Relaxed structures from a DFT study of S on C's site at the coherent twin boundary on (111) in C (Fd-3m)

They can include metastable forms and reference structures, such as a clean host or a free molecule. Learned potentials proposed many of the starting structures, and made any amorphous part.

A guest at one site (C431S), relaxed in r2SCAN:
432
Lattice="7.5515 -4.3599 0 0 8.7197 0 0 0 37.0507" pbc="T T T"
C 3.776 -2.181 1.492
C 6.293 -2.182 1.494
C 0.001 -0.002 1.499
C 2.522 -0.001 1.494
C 5.037 -0.003 1.495
C 1.263 2.178 1.494
C 3.784 2.181 1.489
C 6.296 2.176 1.494
C 0.003 4.352 1.489
C 2.52 4.357 1.495
C 5.035 4.359 1.494
C 1.262 6.535 1.494
C 5.031 -2.905 2.003
C 1.262 -0.729 2.01
C 3.779 -0.728 2.01
C 6.295 -0.731 2.008
C 0.001 1.453 2.01
C 2.53 1.456 1.998
C 5.04 1.451 2.007
C 1.262 3.628 2.007
C 3.78 3.633 2.008
C 6.293 3.631 2.01
C 0.003 5.799 1.998
C 2.519 5.81 2.01
C 5.03 -2.905 3.54
C 1.267 -0.732 3.549
C 5.041 1.45 3.549
C 2.54 1.461 3.528
C 1.264 3.629 3.549
C 0.004 5.789 3.528
C 3.78 -0.728 3.553
C 6.292 -0.732 3.551
C 0.002 1.46 3.552
C 3.78 3.635 3.551
C 6.288 3.628 3.552
C 2.519 5.809 3.553
C 1.284 0.754 4.03
C 7.54 2.87 4.03
C 6.279 -3.626 4.065
C 2.522 -1.457 4.067
C 5.034 -1.454 4.068
C 3.79 0.727 4.064
C 6.294 0.713 4.063
C 0.001 2.906 4.068
C 2.529 2.911 4.063
C 5.035 2.905 4.068
C 1.265 5.072 4.064
C 3.776 5.086 4.068
C 1.403 0.845 5.529
C 7.521 2.721 5.53
C 6.181 -3.569 5.573
C 2.513 -1.452 5.609
C 7.55 -1.455 5.612
C 5.026 -1.444 5.62
C 3.819 0.734 5.613
C 6.288 0.697 5.617
C 2.539 2.925 5.617
C 5.034 2.908 5.612
C 1.273 5.045 5.613
C 3.763 5.088 5.62
C 3.769 -2.177 6.133
C 6.275 -2.174 6.129
C 2.561 0.02 6.12
C 5.041 -0.004 6.131
C 6.267 2.138 6.121
C 1.281 2.222 6.121
C 3.788 2.184 6.133
C 0.002 4.346 6.133
C 2.523 4.355 6.131
C 5.02 4.372 6.129
C 1.262 6.49 6.12
S 0.236 -0.137 6.233
C 3.764 -2.174 7.681
C 6.279 -2.177 7.688
C 2.513 0.013 7.686
C 5.031 0.002 7.681
C 7.547 -0.005 7.681
C 1.262 2.184 7.687
C 3.777 2.185 7.681
C 6.291 2.174 7.687
C 2.513 4.361 7.681
C 5.024 4.369 7.688
C 1.244 6.536 7.686
C 7.51 4.383 7.883
C 7.531 -2.88 8.249
C 3.77 -0.72 8.201
C 6.285 -0.726 8.202
C 7.547 1.447 8.205
C 2.519 1.459 8.205
C 5.032 1.453 8.202
C 1.256 3.634 8.202
C 3.77 3.638 8.202
C 6.258 3.636 8.249
C 2.508 5.814 8.201
C 5.023 5.819 8.204
C 1.258 7.992 8.26
C 7.548 -2.889 9.803
C 3.774 -0.725 9.774
C 6.288 -0.724 9.773
C 2.514 1.455 9.777
C 5.03 1.453 9.773
C 7.548 1.454 9.777
C 1.256 3.636 9.773
C 3.77 3.634 9.773
C 6.275 3.626 9.803
C 2.514 5.813 9.774
C 5.03 5.815 9.775
C 1.271 7.985 9.811
C 6.286 -2.174 10.301
C 2.521 0.001 10.304
C 5.031 0.001 10.29
C 7.548 0.002 10.291
C 1.259 2.187 10.302
C 3.772 2.181 10.291
C 6.286 2.175 10.302
C 2.514 4.361 10.29
C 5.025 4.361 10.301
C 7.549 4.36 10.313
C 1.258 6.535 10.304
C 3.772 6.541 10.291
C 6.287 -2.177 11.838
C 2.519 0.003 11.84
C 5.031 0.001 11.833
C 7.548 0 11.833
C 1.259 2.184 11.839
C 3.773 2.181 11.833
C 6.289 2.177 11.839
C 2.514 4.361 11.833
C 5.028 4.362 11.838
C 7.548 4.361 11.843
C 1.256 6.536 11.84
C 3.772 6.541 11.833
C 5.03 -1.452 12.349
C 7.548 -1.452 12.349
C 6.29 0.726 12.349
C 2.516 2.908 12.349
C 5.03 2.907 12.349
C 3.771 5.088 12.349
C 2.515 7.267 12.35
C 1.257 0.729 12.351
C 3.775 0.728 12.35
C 7.548 2.905 12.351
C 1.256 5.085 12.35
C 6.288 5.088 12.351
C 5.031 -1.452 13.889
C 7.549 -1.452 13.889
C 1.257 0.728 13.89
C 3.775 0.728 13.889
C 6.29 0.726 13.889
C 2.516 2.908 13.889
C 5.031 2.907 13.889
C 7.549 2.906 13.89
C 1.256 5.086 13.889
C 3.772 5.088 13.889
C 6.289 5.088 13.889
C 2.515 7.267 13.889
C 7.549 -2.906 14.402
C 3.773 -0.726 14.402
C 6.29 -0.726 14.402
C 2.516 1.454 14.402
C 5.032 1.454 14.402
C 7.549 1.453 14.402
C 1.256 3.633 14.402
C 3.773 3.634 14.402
C 6.29 3.634 14.402
C 2.514 5.813 14.402
C 5.031 5.814 14.402
C 1.256 7.993 14.402
C 7.549 -2.906 15.941
C 3.774 -0.726 15.941
C 6.291 -0.727 15.941
C 2.515 1.454 15.941
C 5.033 1.454 15.941
C 7.549 1.453 15.941
C 1.257 3.633 15.941
C 3.774 3.634 15.941
C 6.291 3.634 15.941
C 2.515 5.813 15.941
C 5.032 5.814 15.941
C 1.257 7.993 15.941
C 6.291 -2.18 16.454
C 2.515 0 16.454
C 5.032 0 16.454
C 7.549 0 16.454
C 1.257 2.18 16.454
C 3.774 2.18 16.454
C 6.291 2.18 16.454
C 2.515 4.36 16.454
C 5.032 4.36 16.454
C 7.549 4.36 16.454
C 1.257 6.54 16.454
C 3.774 6.54 16.454
C 6.291 -2.18 17.993
C 2.516 0 17.993
C 5.033 0 17.994
C 7.55 0 17.993
C 1.257 2.18 17.993
C 3.774 2.18 17.993
C 6.291 2.18 17.993
C 2.516 4.36 17.994
C 5.033 4.36 17.993
C 7.55 4.36 17.993
C 1.257 6.54 17.993
C 3.774 6.54 17.994
C 5.033 -1.453 18.506
C 7.55 -1.453 18.506
C 1.257 0.727 18.506
C 3.774 0.727 18.506
C 6.291 0.727 18.506
C 2.516 2.907 18.506
C 5.033 2.907 18.506
C 7.55 2.907 18.506
C 1.257 5.086 18.506
C 3.774 5.087 18.506
C 6.291 5.087 18.506
C 2.516 7.266 18.506
C 6.292 -3.633 20.046
C 2.516 -1.453 20.046
C 5.033 -1.453 20.046
C 7.55 -1.453 20.046
C 1.257 0.726 20.046
C 3.775 0.726 20.046
C 6.292 0.726 20.046
C 2.516 2.906 20.046
C 5.033 2.906 20.046
C 7.55 2.906 20.046
C 1.257 5.086 20.046
C 3.775 5.086 20.046
C 5.033 -2.907 20.559
C 7.55 -2.907 20.559
C 1.257 -0.727 20.559
C 3.775 -0.727 20.559
C 6.292 -0.727 20.559
C 2.516 1.453 20.559
C 5.033 1.453 20.559
C 7.55 1.453 20.559
C 1.257 3.633 20.559
C 3.775 3.633 20.559
C 6.292 3.633 20.559
C 2.516 5.813 20.559
C 5.034 -2.907 22.098
C 1.258 -0.727 22.098
C 3.775 -0.727 22.098
C 6.292 -0.727 22.098
C -0.001 1.453 22.098
C 2.516 1.453 22.098
C 5.034 1.453 22.098
C 1.258 3.633 22.098
C 3.775 3.633 22.098
C 6.292 3.633 22.098
C -0.001 5.813 22.098
C 2.516 5.813 22.098
C 3.775 -2.18 22.611
C 6.292 -2.18 22.611
C -0.001 0 22.611
C 2.517 0 22.611
C 5.034 0 22.611
C 1.258 2.179 22.611
C 3.775 2.179 22.611
C 6.292 2.179 22.611
C -0.001 4.359 22.611
C 2.517 4.359 22.611
C 5.034 4.359 22.611
C 1.258 6.539 22.611
C 3.775 -2.181 24.15
C 6.293 -2.181 24.15
C 0 -0.001 24.15
C 2.517 -0.001 24.15
C 5.034 -0.001 24.15
C 1.258 2.179 24.15
C 3.775 2.179 24.15
C 6.293 2.179 24.15
C 0 4.359 24.15
C 2.517 4.359 24.15
C 5.034 4.359 24.15
C 1.258 6.539 24.15
C 6.293 -3.634 24.663
C 2.517 -1.454 24.663
C 5.034 -1.454 24.663
C 1.258 0.726 24.663
C 3.776 0.726 24.663
C 6.293 0.726 24.663
C 0 2.906 24.663
C 2.517 2.906 24.663
C 5.034 2.906 24.663
C 1.258 5.086 24.663
C 3.776 5.086 24.663
C 0 7.266 24.663
C 6.293 -3.634 26.201
C 2.517 -1.454 26.201
C 5.035 -1.454 26.201
C 1.259 0.726 26.201
C 3.776 0.726 26.201
C 6.293 0.726 26.201
C 0 2.906 26.201
C 2.517 2.906 26.201
C 5.035 2.906 26.201
C 1.259 5.086 26.201
C 3.776 5.086 26.201
C 0 7.266 26.201
C 5.035 -2.908 26.718
C 1.259 -0.728 26.718
C 3.776 -0.728 26.718
C 6.293 -0.728 26.718
C 0 1.452 26.718
C 2.517 1.452 26.718
C 5.035 1.452 26.718
C 1.259 3.632 26.718
C 3.776 3.632 26.718
C 6.293 3.632 26.718
C 0 5.812 26.718
C 2.517 5.812 26.718
C 5.035 -2.908 28.281
C 1.259 -0.728 28.281
C 3.776 -0.728 28.281
C 6.294 -0.728 28.281
C 0.001 1.452 28.281
C 2.518 1.452 28.281
C 5.035 1.452 28.281
C 1.259 3.632 28.281
C 3.776 3.632 28.281
C 6.294 3.632 28.281
C 0.001 5.812 28.281
C 2.518 5.812 28.281
C 6.294 -3.634 28.797
C 2.518 -1.455 28.797
C 5.035 -1.455 28.797
C 1.259 0.725 28.797
C 3.777 0.725 28.797
C 6.294 0.725 28.797
C 0.001 2.905 28.797
C 2.518 2.905 28.797
C 5.035 2.905 28.797
C 1.259 5.085 28.797
C 3.777 5.085 28.797
C 0.001 7.265 28.797
C 6.294 -3.635 30.335
C 2.518 -1.455 30.335
C 5.035 -1.455 30.335
C 1.26 0.725 30.335
C 3.777 0.725 30.335
C 6.294 0.725 30.335
C 0.001 2.905 30.335
C 2.518 2.905 30.335
C 5.035 2.905 30.335
C 1.26 5.085 30.335
C 3.777 5.085 30.335
C 0.001 7.265 30.335
C 3.777 -2.181 30.849
C 6.294 -2.181 30.848
C 0.001 -0.002 30.848
C 2.518 -0.001 30.848
C 5.036 -0.002 30.848
C 1.26 2.178 30.848
C 3.777 2.178 30.849
C 6.294 2.178 30.848
C 0.001 4.358 30.849
C 2.518 4.358 30.848
C 5.036 4.358 30.848
C 1.26 6.538 30.848
C 3.777 -2.182 32.388
C 6.295 -2.182 32.388
C 0.002 -0.002 32.387
C 2.519 -0.002 32.388
C 5.036 -0.002 32.388
C 1.26 2.178 32.388
C 3.777 2.178 32.388
C 6.295 2.178 32.388
C 0.002 4.358 32.388
C 2.519 4.358 32.388
C 5.036 4.358 32.388
C 1.26 6.538 32.388
C 5.036 -2.908 32.901
C 1.26 -0.728 32.901
C 3.777 -0.728 32.901
C 6.295 -0.728 32.901
C 0.002 1.451 32.9
C 2.519 1.451 32.901
C 5.036 1.452 32.901
C 1.26 3.631 32.901
C 3.777 3.632 32.901
C 6.295 3.632 32.9
C 0.002 5.811 32.901
C 2.519 5.811 32.901
C 5.036 -2.909 34.44
C 1.26 -0.729 34.44
C 3.778 -0.729 34.44
C 6.295 -0.729 34.44
C 0.002 1.451 34.44
C 2.519 1.451 34.44
C 5.037 1.451 34.44
C 1.261 3.631 34.44
C 3.778 3.631 34.44
C 6.295 3.631 34.44
C 0.002 5.811 34.44
C 2.519 5.811 34.44
C 6.295 -3.635 34.953
C 2.519 -1.455 34.952
C 5.036 -1.455 34.953
C 1.261 0.724 34.953
C 3.778 0.725 34.953
C 6.295 0.725 34.953
C 0.002 2.904 34.952
C 2.519 2.905 34.953
C 5.037 2.905 34.952
C 1.261 5.084 34.953
C 3.778 5.085 34.953
C 0.002 7.265 34.953
C 6.295 -3.635 36.493
C 2.519 -1.455 36.491
C 5.036 -1.455 36.492
C 1.261 0.724 36.493
C 3.779 0.725 36.492
C 6.295 0.724 36.492
C 0.002 2.903 36.49
C 2.52 2.905 36.492
C 5.038 2.905 36.49
C 1.261 5.084 36.492
C 3.778 5.085 36.492
C 0.003 7.264 36.493
C 3.776 -2.181 37.004
C 6.295 -2.182 37.005
C 0.002 -0.002 37.008
C 2.52 -0.002 37.005
C 5.037 -0.002 37.006
C 1.261 2.177 37.005
C 3.781 2.179 37.003
C 6.296 2.178 37.005
C 0.003 4.354 37.003
C 2.52 4.358 37.006
C 5.037 4.358 37.005
C 1.261 6.537 37.005

A guest at one site (C431S), relaxed in r2SCAN:
432
Lattice="7.5515 -4.3599 0 0 8.7197 0 0 0 37.0507" pbc="T T T"
C 6.287 -2.177 1.487
C 2.52 -0.002 1.493
C 5.035 0 1.496
C 1.259 2.183 1.493
C 3.782 2.183 1.487
C 6.293 2.179 1.496
C 0 4.359 1.496
C 2.518 4.359 1.496
C 5.034 4.36 1.496
C 7.549 4.358 1.493
C 1.259 6.532 1.487
C 3.776 6.539 1.496
C 5.034 -2.907 2.009
C 7.539 -2.9 1.997
C 3.778 -0.728 2.009
C 6.292 -0.727 2.009
C 2.53 1.46 1.997
C 5.036 1.453 2.009
C 1.259 3.635 2.009
C 3.777 3.633 2.009
C 6.291 3.632 2.009
C 0 5.811 2.009
C 2.517 5.811 2.009
C 1.259 7.978 1.997
C 1.259 -0.727 3.532
C 0 1.453 3.532
C 2.517 1.453 3.531
C 3.78 -0.73 3.555
C 6.295 -0.727 3.554
C 5.034 1.451 3.554
C 1.259 3.637 3.555
C 3.774 3.633 3.554
C 6.289 3.63 3.555
C -0.001 5.814 3.554
C 2.518 5.814 3.554
C 5.035 5.811 3.554
C 1.259 0.726 3.909
C 2.525 -1.454 4.067
C 5.04 -1.457 4.072
C 3.78 0.719 4.067
C 6.293 0.726 4.072
C 0.004 2.913 4.067
C 2.514 2.913 4.067
C 5.029 2.903 4.072
C 7.544 2.906 4.067
C 1.259 5.093 4.072
C 3.776 5.086 4.072
C 6.289 5.079 4.067
C 5.045 -1.46 5.621
C 7.539 -1.406 5.613
C 3.824 0.713 5.613
C 6.293 0.726 5.624
C 5.025 2.9 5.621
C 7.517 2.871 5.613
C 2.53 2.954 5.613
C 1.259 5.098 5.621
C 3.776 5.086 5.624
C 6.245 5.073 5.613
C 2.553 7.231 5.613
S 1.259 0.726 5.903
C 6.292 -2.18 6.142
C 5.062 -0.006 6.14
C 7.543 0.026 6.14
C 3.777 2.18 6.142
C 6.274 2.159 6.14
C 2.526 4.386 6.14
C 5.007 4.353 6.14
C 1.259 6.538 6.142
C 3.795 6.518 6.14
C 2.688 -0.099 6.175
C 1.259 2.377 6.175
C 7.381 4.261 6.175
C 6.291 -2.179 7.687
C 2.559 -0.025 7.709
C 5.045 -0.006 7.693
C 1.259 2.228 7.709
C 3.778 2.181 7.687
C 6.283 2.173 7.693
C 7.51 4.335 7.709
C 0 4.371 7.693
C 2.518 4.371 7.693
C 5.024 4.354 7.693
C 1.259 6.537 7.687
C 3.786 6.533 7.693
C 7.543 -2.902 8.199
C 3.806 -0.745 8.236
C 6.298 -0.725 8.207
C 5.034 1.447 8.207
C 2.526 1.458 8.199
C 7.547 1.456 8.207
C 3.771 3.635 8.207
C 6.263 3.615 8.236
C 1.259 3.668 8.236
C 2.522 5.816 8.207
C 5.035 5.807 8.207
C 1.259 7.983 8.199
C 7.549 -2.906 9.769
C 3.789 -0.734 9.784
C 6.296 -0.727 9.775
C 5.034 1.45 9.775
C 2.52 1.454 9.769
C 7.55 1.455 9.775
C 1.259 3.647 9.784
C 3.773 3.633 9.775
C 6.28 3.625 9.784
C 2.519 5.815 9.775
C 5.036 5.81 9.775
C 1.259 7.99 9.769
C 6.294 -2.181 10.289
C 2.519 -0.002 10.287
C 5.039 -0.002 10.297
C 1.259 2.181 10.287
C 3.775 2.179 10.289
C 6.29 2.177 10.297
C -0.001 4.364 10.297
C 2.518 4.364 10.297
C 5.031 4.358 10.297
C 7.55 4.358 10.287
C 1.259 6.54 10.289
C 3.779 6.537 10.297
C 6.294 -2.181 11.829
C 0 0 11.827
C 2.517 0 11.827
C 5.037 0 11.833
C 7.551 0.001 11.833
C 1.259 2.179 11.827
C 3.776 2.179 11.829
C 6.292 2.178 11.833
C 2.518 4.361 11.833
C 5.032 4.359 11.833
C 1.259 6.54 11.829
C 3.777 6.537 11.833
C 6.293 -3.634 12.343
C 2.517 -1.454 12.343
C 5.035 -1.454 12.345
C 1.259 0.726 12.341
C 3.776 0.726 12.343
C 6.293 0.726 12.348
C 0 2.906 12.343
C 2.517 2.906 12.343
C 5.034 2.906 12.345
C 1.259 5.087 12.345
C 3.776 5.086 12.348
C 0 7.266 12.343
C 6.293 -3.634 13.883
C 2.517 -1.453 13.883
C 5.035 -1.454 13.884
C 1.259 0.726 13.882
C 3.776 0.726 13.883
C 6.293 0.726 13.885
C 0 2.906 13.883
C 2.517 2.906 13.883
C 5.034 2.906 13.884
C 1.259 5.087 13.884
C 3.776 5.086 13.885
C 0 7.266 13.883
C 5.035 -2.907 14.397
C 1.259 -0.727 14.396
C 3.776 -0.727 14.396
C 6.293 -0.727 14.397
C 0 1.453 14.396
C 2.517 1.453 14.396
C 5.034 1.453 14.397
C 1.259 3.633 14.396
C 3.776 3.632 14.397
C 6.293 3.633 14.396
C 0 5.813 14.397
C 2.517 5.813 14.397
C 5.035 -2.907 15.936
C 1.259 -0.727 15.936
C 3.776 -0.727 15.936
C 6.293 -0.727 15.936
C 0 1.453 15.936
C 2.517 1.453 15.936
C 5.034 1.453 15.936
C 1.259 3.633 15.936
C 3.776 3.632 15.936
C 6.293 3.633 15.936
C 0 5.813 15.936
C 2.517 5.813 15.936
C 3.776 -2.18 16.449
C 6.293 -2.181 16.449
C 0 -0.001 16.449
C 2.517 -0.001 16.449
C 5.035 -0.001 16.449
C 1.259 2.179 16.449
C 3.776 2.179 16.449
C 6.293 2.179 16.449
C 0 4.359 16.449
C 2.517 4.359 16.449
C 5.035 4.359 16.449
C 1.259 6.539 16.449
C 3.776 -2.18 17.989
C 6.293 -2.181 17.989
C 0 -0.001 17.989
C 2.517 -0.001 17.989
C 5.035 -0.001 17.989
C 1.259 2.179 17.989
C 3.776 2.179 17.989
C 6.293 2.179 17.989
C 0 4.359 17.989
C 2.517 4.359 17.989
C 5.035 4.359 17.989
C 1.259 6.539 17.989
C 6.293 -3.634 18.502
C 2.517 -1.454 18.502
C 5.035 -1.454 18.502
C 1.259 0.726 18.502
C 3.776 0.726 18.502
C 6.293 0.726 18.502
C 0 2.906 18.502
C 2.517 2.906 18.502
C 5.035 2.906 18.502
C 1.259 5.086 18.502
C 3.776 5.086 18.502
C 0 7.266 18.502
C 6.293 -3.634 20.041
C 2.517 -1.454 20.041
C 5.035 -1.454 20.041
C 1.259 0.726 20.041
C 3.776 0.726 20.041
C 6.293 0.726 20.041
C 0 2.906 20.041
C 2.517 2.906 20.041
C 5.035 2.906 20.041
C 1.259 5.086 20.041
C 3.776 5.086 20.041
C 0 7.266 20.041
C 5.035 -2.907 20.554
C 1.259 -0.727 20.554
C 3.776 -0.727 20.554
C 6.293 -0.727 20.554
C 0 1.453 20.554
C 2.517 1.453 20.554
C 5.035 1.453 20.554
C 1.259 3.633 20.554
C 3.776 3.633 20.554
C 6.293 3.633 20.554
C 0 5.813 20.554
C 2.517 5.813 20.554
C 5.035 -2.907 22.094
C 1.259 -0.727 22.094
C 3.776 -0.727 22.094
C 6.293 -0.727 22.094
C 0 1.453 22.094
C 2.517 1.453 22.094
C 5.035 1.453 22.094
C 1.259 3.633 22.094
C 3.776 3.633 22.094
C 6.293 3.633 22.094
C 0 5.813 22.094
C 2.517 5.813 22.094
C 3.776 -2.18 22.607
C 6.293 -2.18 22.607
C 0 -0.001 22.607
C 2.517 -0.001 22.607
C 5.035 -0.001 22.607
C 1.259 2.179 22.607
C 3.776 2.179 22.607
C 6.293 2.179 22.607
C 0 4.359 22.607
C 2.517 4.359 22.607
C 5.035 4.359 22.607
C 1.259 6.539 22.607
C 3.776 -2.18 24.146
C 6.293 -2.18 24.146
C 0 -0.001 24.146
C 2.517 -0.001 24.146
C 5.035 -0.001 24.146
C 1.259 2.179 24.146
C 3.776 2.179 24.146
C 6.293 2.179 24.146
C 0 4.359 24.146
C 2.517 4.359 24.146
C 5.035 4.359 24.146
C 1.259 6.539 24.146
C 6.293 -3.634 24.66
C 2.517 -1.454 24.66
C 5.035 -1.454 24.66
C 1.259 0.726 24.66
C 3.776 0.726 24.66
C 6.293 0.726 24.66
C 0 2.906 24.66
C 2.517 2.906 24.66
C 5.035 2.906 24.66
C 1.259 5.086 24.66
C 3.776 5.086 24.66
C 0 7.266 24.66
C 6.293 -3.634 26.198
C 2.517 -1.454 26.198
C 5.035 -1.454 26.198
C 1.259 0.726 26.198
C 3.776 0.726 26.198
C 6.293 0.726 26.198
C 0 2.906 26.198
C 2.517 2.906 26.198
C 5.035 2.906 26.198
C 1.259 5.086 26.198
C 3.776 5.086 26.198
C 0 7.266 26.198
C 5.035 -2.907 26.714
C 1.259 -0.727 26.714
C 3.776 -0.727 26.714
C 6.293 -0.727 26.714
C 0 1.453 26.714
C 2.517 1.453 26.714
C 5.035 1.453 26.714
C 1.259 3.633 26.714
C 3.776 3.633 26.714
C 6.293 3.633 26.714
C 0 5.813 26.714
C 2.517 5.813 26.714
C 5.035 -2.907 28.278
C 1.259 -0.727 28.278
C 3.776 -0.727 28.278
C 6.293 -0.727 28.278
C 0 1.453 28.278
C 2.517 1.453 28.278
C 5.035 1.453 28.278
C 1.259 3.633 28.278
C 3.776 3.633 28.278
C 6.293 3.633 28.278
C 0 5.813 28.278
C 2.517 5.813 28.278
C 6.293 -3.634 28.795
C 2.517 -1.454 28.795
C 5.035 -1.454 28.795
C 1.259 0.726 28.795
C 3.776 0.726 28.795
C 6.293 0.726 28.795
C 0 2.906 28.795
C 2.517 2.906 28.795
C 5.035 2.906 28.795
C 1.259 5.086 28.795
C 3.776 5.086 28.795
C 0 7.266 28.795
C 6.293 -3.634 30.333
C 2.517 -1.454 30.333
C 5.035 -1.454 30.333
C 1.259 0.726 30.333
C 3.776 0.726 30.333
C 6.293 0.726 30.333
C 0 2.906 30.333
C 2.517 2.906 30.333
C 5.035 2.906 30.333
C 1.259 5.086 30.333
C 3.776 5.086 30.333
C 0 7.266 30.333
C 3.776 -2.18 30.846
C 6.293 -2.18 30.846
C 0 0 30.846
C 2.517 0 30.846
C 5.035 0 30.846
C 1.259 2.179 30.846
C 3.776 2.179 30.846
C 6.293 2.179 30.846
C 0 4.359 30.846
C 2.517 4.359 30.846
C 5.035 4.359 30.846
C 1.259 6.539 30.846
C 3.776 -2.18 32.385
C 6.293 -2.18 32.386
C 0 0 32.385
C 2.517 0 32.385
C 5.035 0 32.385
C 1.259 2.179 32.385
C 3.776 2.179 32.386
C 6.293 2.179 32.385
C 0 4.359 32.385
C 2.517 4.359 32.385
C 5.035 4.359 32.385
C 1.259 6.539 32.386
C 5.034 -2.907 32.899
C 1.259 -0.727 32.899
C 3.776 -0.727 32.898
C 6.293 -0.727 32.899
C 0 1.453 32.899
C 2.517 1.453 32.899
C 5.035 1.453 32.899
C 1.259 3.632 32.898
C 3.776 3.633 32.899
C 6.293 3.633 32.898
C 0 5.812 32.899
C 2.517 5.812 32.899
C 5.034 -2.907 34.438
C 1.259 -0.727 34.439
C 3.776 -0.727 34.437
C 6.293 -0.727 34.438
C 0 1.453 34.439
C 2.518 1.453 34.439
C 5.035 1.453 34.438
C 1.259 3.632 34.437
C 3.776 3.633 34.438
C 6.294 3.633 34.437
C 0 5.812 34.438
C 2.517 5.812 34.438
C 6.293 -3.634 34.951
C 2.518 -1.454 34.951
C 5.033 -1.453 34.95
C 1.259 0.726 34.952
C 3.776 0.726 34.951
C 6.293 0.726 34.952
C 0 2.906 34.951
C 2.518 2.906 34.951
C 5.036 2.907 34.95
C 1.259 5.085 34.95
C 3.776 5.086 34.952
C 0 7.266 34.951
C 6.292 -3.633 36.491
C 5.033 -1.453 36.489
C 1.259 0.726 36.493
C 3.777 0.727 36.491
C 6.293 0.726 36.492
C -0.001 2.907 36.491
C 2.518 2.907 36.491
C 5.036 2.907 36.489
C 1.259 5.084 36.489
C 3.776 5.086 36.492
C 0 7.265 36.491
C 2.518 7.265 36.491
C 3.776 -2.181 37.005
C 6.289 -2.178 37.001
C 2.519 -0.001 37.005
C 5.035 0 37.005
C 1.259 2.181 37.005
C 3.78 2.182 37.001
C 6.294 2.179 37.005
C 0 4.359 37.005
C 2.518 4.359 37.005
C 5.035 4.36 37.005
C 7.551 4.359 37.005
C 1.259 6.535 37.001
